Relaxed surfaces of SrHfS3 (R-3)

Miller indices refer to the conventional cell with roughly a = 6.8 Å, c = 19.8 Å. A slab's termination, or an adsorbate's site, needn't be the most stable one. Unless it was free, the lattice is the bulk crystal's, which may come from another functional.

A (01-12) slab (6 Hf, 18 S and 6 Sr atoms), relaxed in r2SCAN:
30
Lattice="6.7743 0 0 0 7.4906 0 0 0 28.7611" pbc="T T F"
S 0.63 4.754 7.69
S 1.992 1.22 8.125
Sr 3.258 5.948 8.202
Hf 0.147 2.705 8.832
S 5.336 0.635 8.922
S 4.726 3.81 9.658
Hf 3.409 1.718 10.178
Sr 6.708 6.02 10.436
S 1.349 3.155 10.86
S 2.719 6.845 11.014
S 4.147 1.826 12.62
S 5.5 5.673 13.116
Sr 6.724 2.958 13.372
Hf 3.395 7.011 13.459
S 1.989 5.046 14.202
S 1.398 0.746 14.559
Hf 6.767 6.271 15.302
Sr 3.437 2.834 15.389
S 4.661 0.119 15.645
S 6.014 3.966 16.141
S 0.668 6.437 17.747
S 2.038 2.636 17.901
Sr 3.453 7.262 18.325
Hf 6.752 4.073 18.583
S 5.436 1.982 19.103
S 4.825 5.157 19.839
Hf 3.24 3.086 19.929
S 1.395 4.572 20.636
Sr 0.129 7.334 20.559
S 2.757 1.038 21.071

A (11-20) slab (8 Hf, 24 S and 8 Sr atoms), relaxed in r2SCAN with the first 16 atoms held:
40
Lattice="7.4906 0 0 1.3641 10.0069 0 0 0 28.3562" pbc="T T F"
S 6.932 4.179 11.797
Sr 5.973 1.364 12.485
Hf 1.806 3.399 12.485
Hf 7.048 6.608 12.485
Sr 2.882 8.643 12.485
S 1.923 5.828 13.173
S 7.614 8.767 13.786
S 3.809 2.747 13.882
S 0.618 2.256 14.474
S 5.668 6.243 14.57
S 3.868 9.182 15.184
Hf 2.621 1.605 15.872
Sr 5.945 3.64 15.872
Sr 2.91 6.367 15.872
Hf 6.234 8.402 15.872
S 4.986 0.825 16.56
S 1.649 3.093 7.831
S 5.664 6.216 7.94
S 3.662 9.142 8.67
Sr 6.424 3.487 8.977
Sr 2.822 5.954 9.002
Hf 2.676 1.544 9.331
Hf 5.853 8.164 9.326
S 5.099 0.752 9.502
S 8.132 7.658 10.418
S 3.529 3.6 10.644
S 1.145 1.26 11.211
S 4.89 7.09 11.268
S 3.282 3.744 17.145
S 8.392 7.92 17.088
S 0.898 1.403 17.712
S 5.15 7.352 17.939
S 6.819 4.251 18.854
Hf 1.751 3.459 19.025
Hf 7.429 6.847 19.03
Sr 5.494 1.516 19.379
Sr 2.97 9.056 19.354
S 2.13 5.868 19.686
S 7.618 8.795 20.417
S 2.778 1.91 20.525
